Relaxed structures from a DFT study of an ordered monolayer of the aminosilane C14H16F17NSi (O-H* + R-SiMe2(NMe2) → O-SiMe2R* + HNMe2, R = 1H,1H,2H,2H-perfluorodecyl) on α-cristobalite SiO2(101) with 4.9 single silanols per nm²; 2.45 molecules per nm², 2 per cell

They can include metastable forms, forms that only their symmetry keeps from distorting, and reference structures, such as a clean host or a free molecule. Many lattices were held, and may come from another functional. Learned potentials proposed many of the starting structures, and made any amorphous part.

A slab (24 C, 34 F, 26 H, 32 O and 18 Si atoms), relaxed in rev-vdW-DF2 with the first 20 atoms held:
134
Lattice="7.4545 -6.3459 0 5.4021 6.3459 0 0 0 42" pbc="T T F"
H 10.807 -0.359 1
H 7.08 2.814 1
H 5.457 -2.989 1.474
H 1.73 0.184 1.474
O 9.588 -2.071 2.332
O 5.86 1.102 2.332
Si 10.316 -0.631 2.355
Si 6.589 2.542 2.355
Si 5.981 -2.879 2.843
Si 2.254 0.294 2.843
O 9.267 0.518 2.774
O 5.539 3.691 2.774
O 7.454 -3.53 2.898
O 3.727 -0.357 2.898
Si 8.959 -3.156 3.345
O 6.11 -1.333 3.29
Si 5.232 0.017 3.345
O 2.383 1.84 3.29
O 11.533 -0.595 3.414
O 7.806 2.577 3.414
O 5.014 -3.676 3.898
O 1.289 -0.497 3.896
Si 9.102 1.711 3.865
Si 5.38 4.888 3.871
O 9.004 -2.51 4.839
O 5.234 0.659 4.856
O 8.869 1.072 5.342
O 5.201 4.283 5.37
O 7.803 -4.372 6.263
Si 8.492 -2.897 6.329
O 4.095 -1.196 6.307
Si 4.751 0.293 6.371
O 7.375 -1.817 6.818
O 11.045 0.495 6.791
Si 9.559 1.153 6.814
O 3.652 1.35 6.942
O 7.338 3.728 6.914
Si 5.847 4.378 6.865
Si 7.124 -5.411 7.326
O 4.334 -3.649 7.29
O 9.728 -2.815 7.379
Si 3.467 -2.27 7.357
O 0.558 -0.426 7.389
O 6.013 0.362 7.403
Si 7.264 -0.571 7.858
O 8.612 0.346 7.865
Si 3.528 2.643 7.931
O 4.898 3.529 7.872
O 7.093 -4.757 8.83
H 6.751 -3.848 8.929
O 3.595 -1.684 8.853
O 7.04 -1.252 9.333
O 3.263 2.255 9.486
H 9.657 -1.025 9.713
H 11.438 -1.041 9.711
H 6.122 4.641 9.948
H 6.879 -0.684 10.108
H 1.415 -0.099 10.234
C 10.545 -1.29 10.304
Si 3.136 -1.852 10.441
H 7.775 2.141 10.388
C 1.422 -1.144 10.585
H 9.524 2.195 10.676
Si 3.069 3.266 10.829
H 8.224 -3.971 10.88
H 4.555 0.071 11.042
C 8.565 2.669 10.952
H 10.561 -0.65 11.2
C 4.363 -0.921 11.48
H 5.437 2.95 11.457
C 8.871 -3.516 11.649
H 5.317 -1.465 11.57
H 6.431 5.18 11.611
H 8.383 -2.58 11.976
C 4.483 2.911 12.003
F 6.841 0.71 12.111
F 6.986 -5.615 12.414
H 3.979 -0.772 12.501
H 4.412 1.924 12.48
C 8.315 2.545 12.468
H 2.154 0.984 12.56
F 8.921 0.238 12.692
C 9.031 -4.466 12.841
H 7.504 3.219 12.792
H 4.515 3.672 12.801
C 7.909 1.15 12.895
H 9.213 2.821 13.049
C 7.713 -4.968 13.394
H 2.12 2.366 13.669
F 6.917 -3.93 13.85
F 6.816 -1.217 13.995
F 1.188 -0.685 14.137
F 5.208 0.318 14.244
F 11.144 -0.566 14.328
C 7.466 1.032 14.404
C 0.46 0.398 14.59
C 6.433 -0.107 14.692
F 6.894 2.213 14.79
F 8.58 0.831 15.172
C 12.029 -0.151 15.283
F 4.743 -2.198 15.381
F 1.207 1.046 15.536
F 4.99 3.859 15.473
F 11.459 0.86 16.002
C 6.248 -0.518 16.194
C 4.848 4.981 16.242
C 4.924 -1.342 16.433
F 3.87 -0.475 16.484
F 9.958 -1.451 16.622
F 7.311 -1.279 16.578
F 6.003 5.197 16.93
F 6.206 0.609 16.963
F 3.294 2.398 16.96
F 8.207 3.292 17.047
C 11.149 -1.616 17.268
F 5.75 -3.265 17.581
C 4.931 -2.187 17.754
C 3.716 3.296 17.899
C 3.504 -2.703 18.167
F 11.25 -0.699 18.273
F 4.999 2.992 18.256
F 9.261 1.284 18.434
F 1.661 1.095 18.68
F 2.842 -1.699 18.805
F 5.426 -1.416 18.765
F 9.064 -2.562 18.934
C 8.916 2.398 19.112
C 2.803 3.157 19.165
F 3.639 0.966 19.644
C 2.491 1.68 19.569
F 7.676 2.222 19.62
F 9.784 2.584 20.134
F 3.42 3.754 20.222
F 1.894 1.674 20.781

A slab (24 C, 34 F, 26 H, 32 O and 18 Si atoms), relaxed in rev-vdW-DF2 with the first 20 atoms held:
134
Lattice="7.4545 -6.3459 0 5.4021 6.3459 0 0 0 42" pbc="T T F"
H 10.807 -0.359 1
H 7.08 2.814 1
H 5.457 -2.989 1.474
H 1.73 0.184 1.474
O 9.588 -2.071 2.332
O 5.86 1.102 2.332
Si 10.316 -0.631 2.355
Si 6.589 2.542 2.355
Si 5.981 -2.879 2.843
Si 2.254 0.294 2.843
O 9.267 0.518 2.774
O 5.539 3.691 2.774
O 7.454 -3.53 2.898
O 3.727 -0.357 2.898
Si 8.959 -3.156 3.345
O 6.11 -1.333 3.29
Si 5.232 0.017 3.345
O 2.383 1.84 3.29
O 11.533 -0.595 3.414
O 7.806 2.577 3.414
O 5.012 -3.672 3.897
O 1.286 -0.493 3.896
Si 9.104 1.71 3.866
Si 5.381 4.886 3.871
O 8.999 -2.486 4.824
O 5.196 0.674 4.852
O 8.898 1.057 5.341
O 5.229 4.262 5.368
O 7.705 -4.239 6.287
Si 8.41 -2.769 6.307
O 3.958 -1.06 6.377
Si 4.675 0.402 6.373
O 7.334 -1.615 6.699
Si 9.542 1.218 6.83
O 11.02 0.544 6.92
O 3.608 1.519 6.904
Si 5.831 4.443 6.875
O 7.295 3.758 7.065
O 4.331 -3.558 7.185
Si 7.121 -5.341 7.339
O 0.601 -0.33 7.262
O 9.625 -2.683 7.383
Si 3.447 -2.213 7.403
O 5.926 0.474 7.413
Si 7.206 -0.441 7.834
O 8.549 0.479 7.886
Si 3.446 2.794 7.913
O 4.802 3.703 7.898
O 7.091 -4.728 8.859
O 3.71 -1.725 8.928
H 7.945 -4.464 9.248
O 7.028 -1.058 9.338
H 6.153 -1.445 9.529
O 3.112 2.39 9.461
H 11.377 -0.887 9.681
H 9.596 -0.856 9.801
H 6.175 4.706 9.907
H 1.539 -0.069 10.225
C 10.521 -1.143 10.321
Si 3.178 -1.87 10.506
H 7.803 2.115 10.497
C 1.476 -1.114 10.571
H 9.546 2.19 10.796
Si 3.046 3.41 10.823
H 8.084 -3.569 11.057
H 4.555 0.086 11.129
C 8.583 2.668 11.052
H 10.596 -0.526 11.231
H 5.429 2.96 11.325
C 4.378 -0.914 11.555
H 6.443 5.235 11.581
H 5.356 -1.413 11.664
C 8.892 -3.301 11.761
C 4.501 2.978 11.915
H 8.567 -2.355 12.228
F 6.779 0.808 12.24
F 6.995 -5.488 12.425
H 2.113 1.069 12.445
H 4.398 1.994 12.394
H 3.978 -0.782 12.573
C 8.321 2.58 12.571
H 4.615 3.731 12.714
C 9.058 -4.38 12.838
F 8.846 0.256 12.807
H 7.531 3.284 12.882
C 7.861 1.203 13.007
H 9.225 2.835 13.152
C 7.741 -4.863 13.409
H 2.218 2.343 13.672
F 6.97 -3.817 13.883
F 6.735 -1.136 14.102
F 1.174 -0.608 14.125
F 11.14 -0.413 14.355
F 5.149 0.42 14.358
C 7.42 1.105 14.515
C 0.481 0.49 14.595
C 6.371 -0.022 14.801
F 6.859 2.295 14.893
C 12.043 -0.019 15.303
F 8.528 0.897 15.291
F 4.677 -2.116 15.5
F 1.259 1.114 15.532
F 4.939 3.982 15.504
F 11.51 1.013 16.021
C 6.189 -0.436 16.301
C 4.831 5.112 16.267
C 4.863 -1.254 16.546
F 3.813 -0.382 16.591
F 7.249 -1.207 16.676
F 9.94 -1.233 16.663
F 5.996 5.299 16.948
F 3.189 2.59 16.999
F 6.16 0.687 17.076
F 8.151 3.368 17.183
C 11.128 -1.441 17.301
F 5.678 -3.175 17.707
C 4.868 -2.09 17.873
C 3.645 3.474 17.935
C 3.44 -2.59 18.295
F 11.269 -0.525 18.303
F 4.918 3.124 18.289
F 1.501 1.361 18.71
F 9.216 1.409 18.666
F 2.775 -1.564 18.896
F 5.372 -1.314 18.878
F 9.02 -2.296 18.987
C 10.186 -2.976 19.205
C 8.84 2.546 19.286
C 2.358 1.904 19.6
F 3.475 1.143 19.665
F 7.586 2.379 19.763
F 4.274 -3.563 20.324
F 3.38 3.933 20.262
F 1.766 1.914 20.814

A slab (24 C, 34 F, 26 H, 32 O and 18 Si atoms), relaxed in rev-vdW-DF2 with the first 20 atoms held:
134
Lattice="7.4545 -6.3459 0 5.4021 6.3459 0 0 0 42" pbc="T T F"
H 10.807 -0.359 1
H 7.08 2.814 1
H 5.457 -2.989 1.474
H 1.73 0.184 1.474
O 9.588 -2.071 2.332
O 5.86 1.102 2.332
Si 10.316 -0.631 2.355
Si 6.589 2.542 2.355
Si 5.981 -2.879 2.843
Si 2.254 0.294 2.843
O 9.267 0.518 2.774
O 5.539 3.691 2.774
O 7.454 -3.53 2.898
O 3.727 -0.357 2.898
Si 8.959 -3.156 3.345
O 6.11 -1.333 3.29
Si 5.232 0.017 3.345
O 2.383 1.84 3.29
O 11.533 -0.595 3.414
O 7.806 2.577 3.414
O 5.016 -3.666 3.894
O 1.286 -0.505 3.899
Si 9.11 1.716 3.874
Si 5.372 4.884 3.864
O 8.955 -2.509 4.842
O 5.292 0.638 4.858
O 5.099 4.25 5.337
O 8.95 1.136 5.386
O 3.828 -1.057 6.236
O 7.579 -4.224 6.311
Si 8.33 -2.776 6.315
Si 4.633 0.357 6.318
O 7.304 -1.585 6.725
O 3.59 1.559 6.669
Si 5.698 4.419 6.84
Si 9.455 1.346 6.925
O 7.164 3.726 6.933
O 0.472 -0.357 7.211
O 10.915 0.671 7.183
O 4.196 -3.432 7.341
Si 3.255 -2.101 7.348
Si 7.083 -5.324 7.417
O 9.535 -2.744 7.415
O 5.746 0.344 7.517
Si 3.38 2.709 7.801
Si 7.128 -0.449 7.89
O 8.37 0.612 7.886
O 4.697 3.666 7.889
O 3.243 -1.348 8.783
O 7.339 -4.771 8.938
H 8.276 -4.609 9.184
H 10.05 -1.195 9.271
O 2.981 2.071 9.263
O 7.051 -1.098 9.373
H 3.561 1.383 9.642
H 0.883 -0.603 10.116
H 8.767 2.217 10.065
H 5.997 4.019 10.085
C 9.837 -0.955 10.322
H 4.878 -3.259 10.364
Si 2.997 -1.697 10.408
H 10.172 0.08 10.499
C 6.53 4.804 10.648
C 9.227 3.002 10.686
Si 8.02 -1.157 10.754
H 7.212 -3.508 10.894
H 10.445 -1.627 10.951
H 4.805 -0.082 10.954
H 7.328 1.149 11.305
C 3.829 -0.345 11.393
H 3.212 0.566 11.469
C 7.699 -2.824 11.608
H 9.201 2.674 11.733
H 8.671 -3.275 11.878
C 7.472 0.225 11.88
F 5.295 2.635 11.909
H 4.903 5.345 11.993
C 5.921 4.93 12.061
H 4.013 -0.671 12.43
H 6.53 0.02 12.404
H 5.849 -2.237 12.61
H 8.24 0.432 12.642
F 5.91 -4.887 12.74
H 1.094 -0.736 12.713
C 5.835 3.594 12.762
C 6.828 -2.674 12.861
F 7.102 3.159 13.114
C 6.562 -3.983 13.57
H 7.296 -2.004 13.603
F 3.623 1.614 13.753
F 3.768 4.197 13.784
F 7.746 -4.582 13.949
C 4.954 3.56 14.053
F 4.624 -2.986 14.536
F 5.71 1.324 14.473
C 4.603 2.119 14.567
F 9.413 0.856 14.674
C 5.68 -3.808 14.848
F 5.604 4.244 15.043
F 11.436 0.237 15.371
C 10.491 1.218 15.441
F 6.438 -3.183 15.805
F 3.984 -0.339 15.752
F 2.064 0.78 15.754
C 4.075 2.037 16.041
C 3.299 0.697 16.327
F 3.228 3.082 16.266
F 9.364 -0.969 16.651
C 10.016 1.325 16.93
F 5.133 2.131 16.898
F 7.76 0.528 16.991
F 9.378 2.517 17.116
F 2.06 -1.678 17.202
C 9.03 0.162 17.337
F 11.118 1.287 17.734
C 3.11 0.376 17.849
F 0.766 -0.056 17.994
C 1.975 -0.671 18.121
F 4.285 -0.113 18.341
F 7.517 -1.957 18.377
F 2.8 1.53 18.511
C 9.06 -0.177 18.865
F 10.213 -0.861 19.13
C 7.84 -1.042 19.339
C 2.025 -1.328 19.539
F 6.775 -0.216 19.538
F 9.061 0.989 19.576
F 3.072 -2.172 19.65
F 6.288 4.316 19.733
F 8.951 -2.848 20.474
F 2.12 -0.377 20.497
C 8.089 -1.828 20.667
F 6.914 -2.336 21.101
F 8.584 -1.001 21.617

A slab (8 H, 32 O and 16 Si atoms), relaxed in rev-vdW-DF2 with the first 20 atoms held:
56
Lattice="7.4545 -6.3459 0 5.4021 6.3459 0 0 0 42" pbc="T T F"
H 10.807 -0.359 1
H 7.08 2.814 1
H 5.457 -2.989 1.474
H 1.73 0.184 1.474
O 9.588 -2.071 2.332
O 5.86 1.102 2.332
Si 10.316 -0.631 2.355
Si 6.589 2.542 2.355
Si 5.981 -2.879 2.843
Si 2.254 0.294 2.843
O 9.267 0.518 2.774
O 5.539 3.691 2.774
O 7.454 -3.53 2.898
O 3.727 -0.357 2.898
Si 8.959 -3.156 3.345
O 6.11 -1.333 3.29
Si 5.232 0.017 3.345
O 2.383 1.84 3.29
O 11.533 -0.595 3.414
O 7.806 2.577 3.414
O 5.015 -3.672 3.896
O 1.288 -0.5 3.895
Si 9.105 1.714 3.873
Si 5.377 4.886 3.876
O 8.988 -2.507 4.835
O 5.248 0.651 4.849
O 8.898 1.12 5.375
O 5.165 4.303 5.38
O 7.584 -4.22 6.285
Si 8.356 -2.782 6.301
O 3.865 -1.05 6.324
Si 4.614 0.397 6.324
O 7.29 -1.6 6.657
O 3.573 1.588 6.696
Si 9.464 1.299 6.896
Si 5.721 4.464 6.909
O 7.19 3.78 7.045
O 10.932 0.625 7.061
O 4.224 -3.482 7.31
O 0.489 -0.315 7.327
Si 7.067 -5.298 7.403
O 9.526 -2.731 7.427
Si 3.309 -2.132 7.417
O 5.801 0.415 7.449
Si 7.132 -0.452 7.8
O 8.424 0.532 7.896
Si 3.385 2.738 7.852
O 4.692 3.703 7.907
O 7.297 -4.688 8.912
O 3.334 -1.524 8.933
H 6.998 -3.777 9.098
O 6.905 -1.243 9.232
H 4.18 -1.215 9.303
O 3.186 2.104 9.341
H 2.321 1.69 9.524
H 7.272 -0.839 10.036
